Relaxed structures from a DFT study of the Si vacancy at the C core of the basal 90° Shockley partial in SiC (P63mc)

They can include metastable forms and reference structures, such as a clean host or a free molecule. Learned potentials proposed many of the starting structures, and made any amorphous part.

The defect in the dipole's cell (C448Si447, charge -1, net moment 1 μB), relaxed in r2SCAN:
895
Lattice="19.5304 -20.1947 -1.4829 17.7455 20.1947 1.5496 0 0 12.3107" pbc="T T T"
Si 5.358 -2.225 -0.075
C 19.089 -17.972 -0.023
Si 20.885 -17.346 -0.017
C 20.972 -15.452 0.004
C 15.682 -15.426 -0.011
Si 17.455 -14.803 -0.001
Si 22.764 -14.826 0.014
C 17.495 -12.91 0.017
C 22.808 -12.921 0.034
Si 15.732 -12.276 0.014
Si 21.037 -12.287 0.028
C 10.429 -10.401 0.017
C 15.736 -10.399 0.027
C 21.051 -10.393 0.042
Si 13.964 -9.775 0.025
Si 19.272 -9.763 0.038
C 8.656 -7.923 0.002
C 13.948 -7.9 0.037
Si 10.43 -7.325 0.027
Si 15.707 -7.266 0.046
C 10.434 -5.477 0.038
C 31.814 -5.327 0.03
Si 6.97 -4.781 -0.02
Si 12.168 -4.806 0.05
Si 28.183 -4.582 0.037
C 7.064 -2.881 -0.049
C 33.734 -2.818 -0.002
C 28.173 -2.606 0.001
Si 10.46 -2.224 -0.005
Si 31.967 -2.155 -0.02
Si 26.383 -12.322 0.055
C 26.398 -10.403 0.058
Si 24.619 -9.751 0.054
C 19.256 -7.868 0.052
C 24.619 -7.834 0.065
C 29.974 -7.838 0.055
Si 21.027 -7.233 0.061
Si 26.403 -7.184 0.067
C 15.668 -5.393 0.062
C 20.979 -5.343 0.079
C 26.389 -5.261 0.08
Si 17.411 -4.737 0.073
Si 22.746 -4.695 0.09
C 12.154 -2.952 0.069
C 17.315 -2.85 0.092
C 22.634 -2.801 0.118
Si 15.521 -2.237 0.097
Si 20.806 -2.19 0.108
Si 26.23 -2.076 0.129
C 15.331 -0.359 0.098
C 20.589 -0.307 0.127
Si 18.779 0.314 0.112
Si 13.486 0.2 0.166
Si 24.05 0.371 0.189
C 25.845 -0.219 0.297
C 29.618 -0.197 1.302
C 2.907 -0.314 1.43
C 8.285 -0.294 1.427
Si 4.726 0.305 1.403
Si 31.407 0.384 1.427
Si 18.234 -17.335 1.518
C 18.319 -15.444 1.536
Si 14.826 -14.775 1.531
Si 20.101 -14.813 1.545
C 14.852 -12.893 1.549
Si 13.088 -12.265 1.548
Si 7.789 -7.296 1.533
C 7.82 -5.424 1.517
Si 9.584 -4.794 1.548
C 4.443 -2.858 1.464
C 9.635 -2.901 1.548
C 31 -2.765 1.532
Si 2.713 -2.209 1.465
Si 7.953 -2.234 1.488
Si 34.668 -2.191 1.531
Si 29.21 -2.054 1.501
C 34.872 -0.296 1.495
Si 36.673 0.33 1.511
C 4.9 2.192 1.461
C 31.579 2.274 1.5
Si 6.729 2.784 1.479
Si 33.352 2.881 1.517
Si 28.161 3.026 1.524
C 6.793 4.685 1.515
C 28.174 4.875 1.539
Si 29.943 5.457 1.538
Si 10.428 10.42 1.548
C 15.801 12.297 1.533
C 21.113 12.299 1.538
Si 17.587 12.926 1.531
Si 22.889 12.918 1.537
Si 12.243 12.961 1.531
C 17.648 14.82 1.512
C 22.937 14.802 1.519
Si 14.1 15.476 1.507
Si 19.441 15.454 1.509
C 19.556 17.351 1.483
Si 17.81 17.993 1.48
C 23.639 -15.467 1.553
C 20.146 -12.915 1.563
C 25.478 -12.942 1.59
Si 18.379 -12.285 1.559
Si 23.706 -12.294 1.578
C 13.086 -10.399 1.56
C 18.389 -10.398 1.573
C 23.723 -10.39 1.589
Si 11.314 -9.787 1.558
Si 16.615 -9.767 1.571
Si 21.942 -9.756 1.585
Si 27.291 -9.757 1.6
C 11.307 -7.925 1.564
C 16.596 -7.882 1.585
C 21.932 -7.853 1.598
C 27.298 -7.826 1.603
Si 13.063 -7.284 1.577
Si 18.358 -7.247 1.594
Si 23.711 -7.212 1.606
Si 29.082 -7.181 1.592
C 13.037 -5.418 1.596
C 18.31 -5.363 1.612
C 23.673 -5.313 1.623
C 29.096 -5.244 1.578
Si 14.779 -4.763 1.605
Si 20.065 -4.717 1.622
Si 30.926 -4.668 1.566
Si 25.452 -4.648 1.629
C 14.703 -2.9 1.628
C 19.953 -2.826 1.644
Si 12.924 -2.249 1.623
Si 18.143 -2.21 1.639
C 12.727 -0.466 1.649
C 15.932 2.177 1.636
C 21.249 2.229 1.638
C 26.427 2.394 1.636
Si 12.206 2.543 1.645
Si 17.69 2.82 1.629
Si 22.984 2.88 1.64
C 12.169 4.546 1.605
C 17.606 4.712 1.605
C 22.919 4.766 1.607
Si 8.609 5.264 1.571
Si 13.975 5.254 1.6
Si 19.369 5.359 1.603
Si 24.66 5.441 1.593
C 8.626 7.202 1.561
C 13.968 7.188 1.579
C 19.334 7.255 1.581
C 24.642 7.313 1.575
C 29.95 7.326 1.556
Si 12.19 7.829 1.571
Si 17.549 7.866 1.577
Si 22.869 7.907 1.578
Si 28.178 7.935 1.559
C 12.201 9.753 1.553
C 17.549 9.762 1.558
C 22.862 9.782 1.563
Si 15.772 10.39 1.552
Si 21.094 10.408 1.557
Si 26.401 10.405 1.562
C 25.36 -2.747 1.665
Si 23.495 -2.157 1.663
C 17.941 -0.327 1.654
C 23.226 -0.278 1.714
Si 16.114 0.28 1.657
Si 21.424 0.337 1.672
C 10.192 1.795 1.701
Si 26.623 0.548 1.878
C 9.59 0.292 2.069
Si 28.83 0.55 2.804
Si 7.264 0.28 2.907
Si 6.956 -4.8 3.039
C 7.032 -2.924 2.993
Si 5.326 -2.24 3.002
C 5.49 -0.344 2.958
C 32.233 -0.267 2.98
Si 2.052 0.321 2.983
Si 34.03 0.345 3.029
C 2.217 2.213 3.004
C 29.003 2.397 3.042
Si 4.026 2.832 3.011
Si 30.761 2.945 3.046
C 14.977 14.832 3.049
Si 22.081 15.442 3.048
Si 16.78 15.46 3.047
C 16.894 17.359 3.024
C 19.088 -17.973 3.057
Si 20.884 -17.346 3.065
C 20.971 -15.452 3.083
C 15.682 -15.426 3.067
Si 17.455 -14.803 3.076
Si 22.763 -14.824 3.095
C 17.494 -12.91 3.094
C 22.808 -12.92 3.113
Si 15.732 -12.275 3.091
Si 21.036 -12.287 3.106
Si 26.382 -12.318 3.136
C 10.428 -10.4 3.092
C 15.735 -10.398 3.105
C 21.051 -10.393 3.12
C 26.397 -10.4 3.136
Si 13.963 -9.773 3.102
Si 19.272 -9.762 3.116
Si 24.619 -9.75 3.132
C 8.656 -7.919 3.075
C 13.947 -7.898 3.114
C 19.257 -7.868 3.131
C 24.619 -7.834 3.142
C 29.973 -7.837 3.132
Si 10.423 -7.306 3.09
Si 15.705 -7.262 3.126
Si 21.027 -7.233 3.139
Si 26.403 -7.183 3.145
C 10.416 -5.445 3.095
C 15.662 -5.387 3.147
C 31.815 -5.327 3.107
Si 12.15 -4.78 3.129
Si 28.184 -4.582 3.114
C 33.735 -2.818 3.076
C 28.174 -2.606 3.079
Si 10.348 -2.264 3.145
Si 31.967 -2.155 3.058
C 7.555 2.152 3.057
C 34.196 2.236 3.055
C 9.49 4.601 3.13
C 14.914 4.674 3.143
C 20.272 4.737 3.145
C 25.542 4.84 3.133
C 30.806 4.819 3.073
Si 11.293 5.241 3.129
Si 5.912 5.339 3.057
Si 16.69 5.331 3.137
Si 22.026 5.387 3.141
Si 27.296 5.476 3.089
C 11.298 7.183 3.11
C 16.66 7.234 3.117
C 21.994 7.275 3.119
C 27.293 7.338 3.096
Si 9.524 7.843 3.1
Si 14.869 7.842 3.11
Si 20.216 7.886 3.116
Si 25.519 7.93 3.109
C 14.876 9.75 3.091
C 9.534 9.772 3.088
C 20.21 9.772 3.097
C 25.515 9.793 3.102
Si 13.1 10.396 3.088
Si 18.438 10.399 3.092
Si 23.746 10.412 3.097
C 13.126 12.313 3.072
C 18.463 12.297 3.073
C 23.759 12.293 3.079
Si 14.92 12.932 3.068
Si 20.241 12.926 3.072
C 20.298 14.815 3.052
C 20.979 -5.343 3.158
C 26.389 -5.261 3.157
Si 17.405 -4.733 3.153
Si 22.746 -4.695 3.168
C 12.095 -2.903 3.161
C 17.299 -2.845 3.176
C 22.633 -2.801 3.197
Si 15.497 -2.228 3.169
Si 20.805 -2.189 3.187
Si 26.231 -2.076 3.207
C 15.272 -0.352 3.21
C 20.588 -0.306 3.206
Si 13.382 0.211 3.174
Si 18.777 0.315 3.191
C 13.212 2.111 3.186
C 18.605 2.209 3.171
C 23.866 2.264 3.185
Si 9.431 2.662 3.177
Si 14.988 2.775 3.163
Si 20.353 2.849 3.171
Si 25.566 2.977 3.172
Si 24.051 0.372 3.267
C 9.722 -0.426 3.441
C 25.846 -0.219 3.374
C 8.193 -0.511 4.261
C 29.619 -0.197 4.379
C 4.434 -2.869 4.547
Si 7.885 -2.348 4.535
Si 2.706 -2.212 4.55
C 2.882 -0.315 4.531
Si 4.684 0.305 4.515
Si 31.407 0.384 4.505
C 17.991 19.889 4.535
Si 18.233 -17.335 4.597
C 23.637 -15.464 4.636
C 18.318 -15.443 4.614
Si 14.826 -14.775 4.608
Si 20.1 -14.813 4.623
C 14.851 -12.893 4.626
C 20.145 -12.914 4.641
Si 13.087 -12.264 4.625
Si 18.378 -12.284 4.637
C 13.084 -10.398 4.636
Si 11.312 -9.785 4.63
Si 16.614 -9.767 4.648
C 11.302 -7.92 4.631
Si 7.778 -7.314 4.609
Si 13.059 -7.283 4.649
C 7.796 -5.452 4.591
Si 9.562 -4.851 4.641
Si 30.927 -4.668 4.643
C 31 -2.765 4.61
Si 34.668 -2.191 4.61
Si 29.211 -2.054 4.578
C 34.871 -0.296 4.575
Si 36.672 0.33 4.593
C 4.882 2.196 4.559
C 31.579 2.274 4.578
Si 6.709 2.802 4.583
Si 33.352 2.88 4.595
Si 28.162 3.026 4.602
C 6.787 4.698 4.608
C 28.174 4.875 4.617
Si 29.943 5.457 4.616
C 8.626 7.21 4.642
C 29.95 7.326 4.633
Si 12.195 7.837 4.645
Si 28.177 7.936 4.635
C 12.202 9.758 4.629
C 17.548 9.763 4.633
C 22.861 9.783 4.637
Si 10.427 10.422 4.625
Si 15.772 10.392 4.627
Si 21.092 10.406 4.633
Si 26.401 10.408 4.637
C 15.8 12.298 4.609
C 21.11 12.295 4.614
Si 17.586 12.926 4.608
Si 22.884 12.912 4.614
Si 12.243 12.962 4.608
C 17.647 14.82 4.589
C 22.926 14.791 4.593
Si 14.101 15.476 4.585
Si 19.439 15.454 4.586
C 19.553 17.351 4.561
Si 17.808 17.992 4.559
C 25.478 -12.938 4.672
Si 23.705 -12.292 4.658
C 18.388 -10.397 4.651
C 23.723 -10.389 4.667
Si 21.942 -9.755 4.663
Si 27.291 -9.754 4.678
C 16.596 -7.881 4.663
C 21.933 -7.853 4.676
C 27.298 -7.825 4.681
Si 18.358 -7.246 4.671
Si 23.711 -7.212 4.683
Si 29.082 -7.18 4.67
C 13.026 -5.414 4.667
C 18.309 -5.361 4.689
C 23.674 -5.313 4.701
C 29.096 -5.243 4.656
Si 14.762 -4.751 4.681
Si 20.064 -4.716 4.699
Si 25.452 -4.648 4.706
C 9.58 -3.005 4.673
C 14.661 -2.864 4.708
C 19.95 -2.824 4.722
C 25.36 -2.747 4.743
Si 12.868 -2.259 4.714
Si 18.139 -2.205 4.714
Si 23.496 -2.157 4.74
C 17.935 -0.322 4.731
Si 16.108 0.292 4.727
Si 21.427 0.339 4.748
C 10.471 2.108 4.731
C 15.929 2.187 4.708
C 21.25 2.231 4.714
C 26.427 2.394 4.713
Si 12.283 2.744 4.707
Si 17.69 2.826 4.703
Si 22.985 2.881 4.717
C 12.222 4.65 4.679
C 17.606 4.717 4.681
C 22.919 4.767 4.684
Si 8.605 5.277 4.657
Si 14.005 5.306 4.675
Si 19.37 5.361 4.678
Si 24.66 5.441 4.67
C 13.983 7.218 4.656
C 19.335 7.257 4.657
C 24.642 7.313 4.651
Si 17.55 7.869 4.652
Si 22.868 7.907 4.653
C 12.533 -0.39 4.782
C 23.228 -0.278 4.791
Si 10.659 0.225 4.896
Si 26.624 0.548 4.956
Si 7.451 0.228 5.881
Si 28.83 0.55 5.882
C 5.584 -0.347 6.004
C 19.086 -17.972 6.137
Si 20.881 -17.344 6.145
C 15.681 -15.426 6.144
Si 6.944 -4.83 6.122
C 7.014 -2.962 6.081
Si 5.332 -2.242 6.076
Si 31.968 -2.155 6.136
C 32.232 -0.267 6.059
Si 2.045 0.323 6.074
Si 34.029 0.345 6.108
C 7.65 2.123 6.088
C 2.212 2.215 6.09
C 34.195 2.236 6.133
C 29.003 2.397 6.119
Si 4.021 2.835 6.097
Si 30.761 2.945 6.124
C 30.806 4.819 6.15
Si 5.911 5.344 6.143
C 13.126 12.315 6.15
C 18.46 12.296 6.15
Si 14.92 12.932 6.146
Si 20.238 12.922 6.149
C 14.977 14.832 6.127
C 20.294 14.811 6.129
Si 22.077 15.433 6.127
Si 16.78 15.459 6.125
C 16.894 17.358 6.103
C 20.969 -15.45 6.162
Si 17.454 -14.802 6.154
Si 22.761 -14.823 6.174
C 17.494 -12.91 6.172
C 22.806 -12.919 6.191
Si 15.732 -12.275 6.169
Si 21.035 -12.286 6.184
Si 26.384 -12.318 6.215
C 10.429 -10.401 6.168
C 15.734 -10.398 6.182
C 21.051 -10.392 6.197
C 26.399 -10.4 6.215
Si 13.962 -9.774 6.178
Si 19.272 -9.762 6.194
Si 24.619 -9.75 6.209
C 8.651 -7.93 6.154
C 13.945 -7.898 6.187
C 19.257 -7.868 6.207
C 24.619 -7.833 6.22
C 29.974 -7.836 6.21
Si 10.424 -7.331 6.171
Si 15.702 -7.26 6.2
Si 21.028 -7.233 6.216
Si 26.403 -7.183 6.223
C 10.417 -5.482 6.181
C 15.657 -5.38 6.217
C 20.98 -5.342 6.234
C 26.389 -5.26 6.235
C 31.815 -5.326 6.186
Si 12.151 -4.809 6.212
Si 17.403 -4.731 6.228
Si 22.747 -4.695 6.245
Si 28.184 -4.582 6.192
C 17.292 -2.841 6.248
C 33.735 -2.818 6.155
C 28.174 -2.606 6.156
Si 15.491 -2.225 6.246
C 18.605 2.212 6.245
Si 9.525 2.691 6.24
Si 15.009 2.8 6.242
Si 20.354 2.851 6.247
Si 25.567 2.977 6.249
C 9.511 4.622 6.212
C 14.927 4.695 6.22
C 20.272 4.739 6.222
C 25.542 4.84 6.21
Si 11.31 5.277 6.213
Si 16.7 5.341 6.216
Si 22.026 5.387 6.218
Si 27.297 5.476 6.166
C 11.303 7.203 6.191
C 16.666 7.242 6.196
C 21.995 7.276 6.195
C 27.293 7.337 6.173
Si 9.525 7.85 6.181
Si 14.877 7.855 6.19
Si 20.216 7.885 6.193
Si 25.519 7.929 6.185
C 9.534 9.777 6.167
C 14.879 9.758 6.171
C 20.208 9.771 6.174
C 25.514 9.791 6.177
Si 13.101 10.399 6.166
Si 18.437 10.399 6.169
Si 23.742 10.405 6.174
C 23.75 12.281 6.157
C 12.095 -2.932 6.252
C 22.634 -2.801 6.273
Si 10.334 -2.381 6.267
Si 20.807 -2.188 6.261
Si 26.232 -2.076 6.284
C 15.254 -0.344 6.27
C 20.591 -0.304 6.281
Si 13.411 0.262 6.294
Si 18.782 0.319 6.262
Si 24.052 0.372 6.344
C 13.232 2.157 6.256
C 23.866 2.264 6.263
C 25.847 -0.219 6.452
C 9.899 -0.553 6.571
C 8.308 -0.541 7.287
C 29.618 -0.197 7.457
C 4.441 -2.866 7.626
Si 7.904 -2.373 7.6
Si 2.715 -2.211 7.627
C 2.92 -0.315 7.6
Si 4.749 0.3 7.569
Si 31.406 0.384 7.582
C 4.917 2.191 7.622
Si 6.76 2.772 7.633
C 19.552 17.349 7.644
Si 17.807 17.992 7.64
C 17.987 19.889 7.621
Si 18.231 -17.334 7.674
C 23.642 -15.468 7.708
C 18.317 -15.442 7.691
Si 14.826 -14.776 7.686
Si 20.098 -14.811 7.701
C 14.852 -12.894 7.704
C 20.144 -12.913 7.719
C 25.479 -12.944 7.745
Si 13.088 -12.266 7.702
Si 18.378 -12.284 7.714
Si 23.706 -12.294 7.734
C 13.086 -10.401 7.714
C 18.388 -10.397 7.728
C 23.724 -10.39 7.744
Si 11.313 -9.792 7.71
Si 16.614 -9.767 7.724
Si 21.942 -9.756 7.74
C 11.304 -7.931 7.713
C 16.595 -7.881 7.736
Si 7.772 -7.33 7.69
Si 13.061 -7.294 7.728
Si 18.358 -7.246 7.746
Si 29.082 -7.18 7.748
C 7.787 -5.477 7.674
C 13.033 -5.428 7.745
C 29.096 -5.243 7.734
Si 9.555 -4.904 7.729
Si 30.927 -4.668 7.721
C 31 -2.765 7.688
Si 34.668 -2.191 7.689
Si 29.21 -2.054 7.656
C 34.871 -0.296 7.655
Si 36.672 0.331 7.675
C 31.579 2.274 7.656
Si 33.351 2.881 7.672
Si 28.161 3.025 7.679
C 6.804 4.68 7.676
C 28.174 4.874 7.694
Si 8.618 5.271 7.739
Si 24.66 5.441 7.748
Si 29.943 5.456 7.693
C 8.629 7.207 7.723
C 13.986 7.224 7.733
C 19.337 7.258 7.736
C 24.643 7.313 7.729
C 29.95 7.326 7.71
Si 12.198 7.844 7.729
Si 17.553 7.871 7.732
Si 22.868 7.905 7.731
Si 28.178 7.935 7.712
C 12.203 9.762 7.71
C 17.549 9.765 7.713
C 22.859 9.778 7.715
Si 10.428 10.424 7.704
Si 15.773 10.394 7.708
Si 21.09 10.403 7.711
Si 26.399 10.401 7.715
C 15.8 12.299 7.689
C 21.104 12.29 7.692
Si 17.586 12.926 7.686
Si 22.877 12.901 7.692
Si 12.243 12.962 7.687
C 17.647 14.82 7.668
C 22.916 14.776 7.672
Si 14.101 15.476 7.663
Si 19.439 15.452 7.666
Si 27.292 -9.755 7.756
C 21.933 -7.853 7.753
C 27.299 -7.825 7.759
Si 23.711 -7.212 7.761
C 18.309 -5.361 7.763
C 23.674 -5.313 7.778
Si 14.767 -4.757 7.759
Si 20.065 -4.717 7.774
Si 25.452 -4.648 7.784
C 9.569 -3.08 7.771
C 14.673 -2.869 7.785
C 19.953 -2.825 7.795
C 25.361 -2.747 7.82
Si 12.887 -2.267 7.796
Si 18.144 -2.206 7.785
Si 23.497 -2.157 7.817
C 17.94 -0.321 7.796
Si 16.122 0.298 7.795
Si 21.428 0.339 7.824
C 10.504 2.078 7.815
C 15.937 2.192 7.785
C 21.25 2.231 7.792
C 26.426 2.394 7.791
Si 12.302 2.75 7.796
Si 17.697 2.829 7.781
Si 22.985 2.881 7.794
C 12.229 4.656 7.759
C 17.61 4.72 7.76
C 22.919 4.767 7.762
Si 14.013 5.313 7.755
Si 19.373 5.363 7.758
C 12.596 -0.388 7.871
C 23.229 -0.278 7.868
Si 10.723 0.181 8.02
Si 26.623 0.549 8.034
Si 7.518 0.215 8.96
Si 28.829 0.55 8.96
C 5.634 -0.35 9.076
C 32.231 -0.267 9.136
Si 2.071 0.322 9.145
C 19.089 -17.971 9.21
Si 20.885 -17.344 9.216
C 20.971 -15.45 9.237
C 15.681 -15.426 9.222
Si 17.454 -14.802 9.232
Si 22.763 -14.825 9.247
C 17.494 -12.91 9.25
Si 15.732 -12.276 9.246
C 10.429 -10.402 9.249
C 8.651 -7.932 9.236
Si 6.953 -4.824 9.204
C 7.034 -2.948 9.164
C 33.734 -2.819 9.233
C 28.174 -2.606 9.234
Si 5.349 -2.24 9.152
Si 31.967 -2.155 9.214
Si 34.027 0.346 9.186
C 7.672 2.107 9.158
C 2.223 2.214 9.16
C 34.193 2.237 9.211
C 29.003 2.397 9.197
Si 4.036 2.829 9.162
Si 30.761 2.945 9.202
C 30.806 4.819 9.228
Si 5.917 5.335 9.211
Si 27.297 5.476 9.244
C 9.535 9.775 9.245
Si 13.102 10.398 9.247
Si 18.437 10.399 9.249
C 13.127 12.315 9.229
C 18.46 12.296 9.229
C 23.744 12.273 9.235
Si 14.92 12.932 9.225
Si 20.238 12.922 9.228
C 14.978 14.832 9.206
C 20.295 14.811 9.209
Si 22.079 15.433 9.206
Si 16.781 15.459 9.204
C 16.894 17.358 9.183
C 22.807 -12.92 9.267
Si 21.036 -12.287 9.261
Si 26.385 -12.323 9.29
C 15.736 -10.399 9.259
C 21.051 -10.393 9.275
C 26.399 -10.403 9.291
Si 13.964 -9.777 9.256
Si 19.272 -9.762 9.271
Si 24.62 -9.752 9.287
C 13.948 -7.903 9.266
C 19.257 -7.868 9.284
C 24.62 -7.834 9.298
C 29.974 -7.837 9.288
Si 10.427 -7.341 9.256
Si 15.705 -7.264 9.276
Si 21.027 -7.233 9.293
Si 26.403 -7.183 9.301
C 10.425 -5.497 9.269
C 15.665 -5.387 9.291
C 20.98 -5.343 9.31
C 26.389 -5.261 9.313
C 31.814 -5.327 9.264
Si 12.159 -4.822 9.288
Si 17.409 -4.734 9.304
Si 22.747 -4.695 9.322
Si 28.184 -4.582 9.27
C 12.112 -2.947 9.321
C 17.309 -2.845 9.321
C 22.634 -2.801 9.35
Si 10.344 -2.416 9.329
Si 15.518 -2.23 9.319
Si 20.807 -2.189 9.338
C 15.305 -0.347 9.336
Si 18.785 0.317 9.337
C 13.246 2.147 9.339
C 18.606 2.211 9.324
C 23.865 2.264 9.341
Si 9.546 2.642 9.332
Si 15.016 2.799 9.326
Si 20.354 2.851 9.326
Si 25.566 2.977 9.327
C 9.522 4.594 9.297
C 14.929 4.693 9.298
C 20.272 4.739 9.302
C 25.542 4.84 9.288
Si 11.313 5.264 9.297
Si 16.701 5.341 9.296
Si 22.026 5.387 9.297
C 11.304 7.196 9.27
C 16.666 7.242 9.275
C 21.995 7.275 9.275
C 27.294 7.337 9.25
Si 9.527 7.846 9.261
Si 14.877 7.853 9.271
Si 20.216 7.885 9.273
Si 25.519 7.927 9.264
C 14.879 9.757 9.252
C 20.208 9.77 9.254
C 25.513 9.788 9.257
Si 23.74 10.4 9.253
Si 26.231 -2.076 9.362
C 20.593 -0.305 9.355
Si 13.483 0.256 9.369
Si 24.051 0.372 9.422
C 25.845 -0.219 9.53
C 9.952 -0.583 9.635
C 8.379 -0.524 10.399
C 29.617 -0.196 10.535
Si 4.784 0.299 10.647
C 4.455 -2.858 10.705
Si 7.939 -2.349 10.685
Si 2.724 -2.209 10.704
Si 29.21 -2.054 10.734
C 2.942 -0.314 10.677
C 34.872 -0.296 10.729
Si 36.673 0.331 10.746
Si 31.405 0.384 10.66
C 4.918 2.19 10.69
C 31.578 2.274 10.734
Si 6.751 2.772 10.695
C 6.801 4.678 10.744
C 17.649 14.82 10.746
Si 14.1 15.476 10.741
Si 19.442 15.453 10.744
C 19.558 17.351 10.722
Si 17.812 17.993 10.718
C 18.002 19.889 10.696
Si 18.233 -17.334 10.75
C 23.641 -15.468 10.782
C 18.319 -15.443 10.769
Si 14.826 -14.775 10.764
Si 20.1 -14.812 10.777
C 14.852 -12.894 10.782
C 20.146 -12.914 10.796
C 25.479 -12.946 10.821
Si 13.088 -12.266 10.781
Si 18.379 -12.284 10.792
Si 23.706 -12.295 10.81
C 13.087 -10.401 10.793
C 18.389 -10.398 10.806
C 23.724 -10.391 10.822
Si 11.314 -9.792 10.791
Si 16.614 -9.768 10.802
Si 21.942 -9.756 10.818
Si 27.292 -9.758 10.833
C 11.307 -7.931 10.798
C 16.596 -7.883 10.814
C 21.933 -7.853 10.831
C 27.299 -7.827 10.837
Si 7.775 -7.316 10.771
Si 13.065 -7.295 10.808
Si 18.359 -7.248 10.825
Si 23.711 -7.213 10.839
Si 29.082 -7.181 10.825
C 7.795 -5.455 10.759
C 13.043 -5.432 10.821
C 18.311 -5.363 10.841
C 29.096 -5.244 10.811
Si 9.569 -4.887 10.814
Si 14.781 -4.768 10.836
Si 30.926 -4.668 10.799
C 30.999 -2.765 10.766
Si 34.668 -2.191 10.765
Si 33.351 2.881 10.75
Si 28.161 3.025 10.757
C 12.219 4.62 10.839
C 17.608 4.717 10.84
C 22.918 4.767 10.84
C 28.174 4.874 10.772
Si 8.618 5.257 10.813
Si 14.003 5.293 10.835
Si 19.372 5.361 10.837
Si 24.66 5.441 10.826
Si 29.943 5.456 10.771
C 8.629 7.199 10.799
C 13.981 7.21 10.811
C 19.336 7.256 10.816
C 24.643 7.312 10.808
C 29.951 7.325 10.789
Si 12.195 7.833 10.809
Si 17.551 7.869 10.812
Si 22.868 7.904 10.811
Si 28.178 7.934 10.791
C 12.202 9.756 10.788
C 17.549 9.763 10.793
C 22.859 9.778 10.796
Si 10.429 10.422 10.782
Si 15.773 10.391 10.788
Si 21.091 10.404 10.79
Si 26.399 10.399 10.796
C 15.801 12.298 10.768
C 21.107 12.292 10.77
Si 17.587 12.925 10.765
Si 22.88 12.904 10.77
Si 12.243 12.962 10.765
C 22.922 14.782 10.751
C 23.673 -5.313 10.856
Si 20.066 -4.718 10.853
Si 25.452 -4.648 10.862
C 9.594 -3.069 10.852
C 14.715 -2.888 10.853
C 19.956 -2.826 10.873
C 25.36 -2.747 10.898
Si 12.948 -2.295 10.858
Si 18.149 -2.209 10.866
Si 23.495 -2.157 10.895
C 12.721 -0.427 10.903
C 17.955 -0.325 10.873
C 23.226 -0.278 10.946
Si 16.142 0.289 10.878
Si 21.424 0.337 10.903
C 10.505 1.97 10.947
C 15.937 2.184 10.867
C 21.249 2.23 10.87
C 26.426 2.394 10.869
Si 12.293 2.697 10.891
Si 17.694 2.826 10.862
Si 22.984 2.88 10.873
Si 10.877 -0.04 11.117
Si 26.623 0.548 11.112
Si 28.829 0.55 12.038
Si 7.565 0.259 12.11
C 5.66 -0.34 12.176
C 32.232 -0.267 12.213
Si 2.06 0.323 12.21
C 7.629 2.138 12.226
C 2.221 2.215 12.233
Si 4.034 2.83 12.233
Si 34.029 0.346 12.261
C 34.195 2.237 12.287
C 29.003 2.397 12.275
Si 30.761 2.945 12.28
C 30.806 4.819 12.306
Si 5.915 5.334 12.283
Si 27.297 5.476 12.322
C 11.3 7.178 12.348
C 27.293 7.337 12.329
Si 9.526 7.84 12.335
Si 25.519 7.928 12.343
C 14.876 9.748 12.33
C 9.535 9.771 12.321
C 20.21 9.772 12.333
C 25.514 9.79 12.337
Si 13.101 10.395 12.324
Si 18.438 10.399 12.327
Si 23.742 10.405 12.331
C 13.127 12.313 12.306
C 18.463 12.297 12.307
C 23.749 12.28 12.314
Si 14.92 12.932 12.303
Si 20.242 12.925 12.306
C 14.977 14.831 12.283
C 20.301 14.814 12.287
Si 22.086 15.441 12.285
Si 16.78 15.459 12.281
C 16.894 17.358 12.258
C 13.235 2.099 12.421
C 18.604 2.207 12.404
C 23.866 2.263 12.418
Si 9.482 2.608 12.4
Si 14.998 2.776 12.41
Si 20.352 2.848 12.405
Si 25.566 2.977 12.405
C 9.508 4.574 12.37
C 14.917 4.674 12.378
C 20.272 4.737 12.38
C 25.542 4.84 12.366
Si 11.297 5.231 12.373
Si 16.691 5.331 12.376
Si 22.026 5.386 12.375
C 16.661 7.234 12.353
C 21.995 7.275 12.354
Si 14.869 7.839 12.351
Si 20.216 7.885 12.351
C 17.996 19.89 13.765
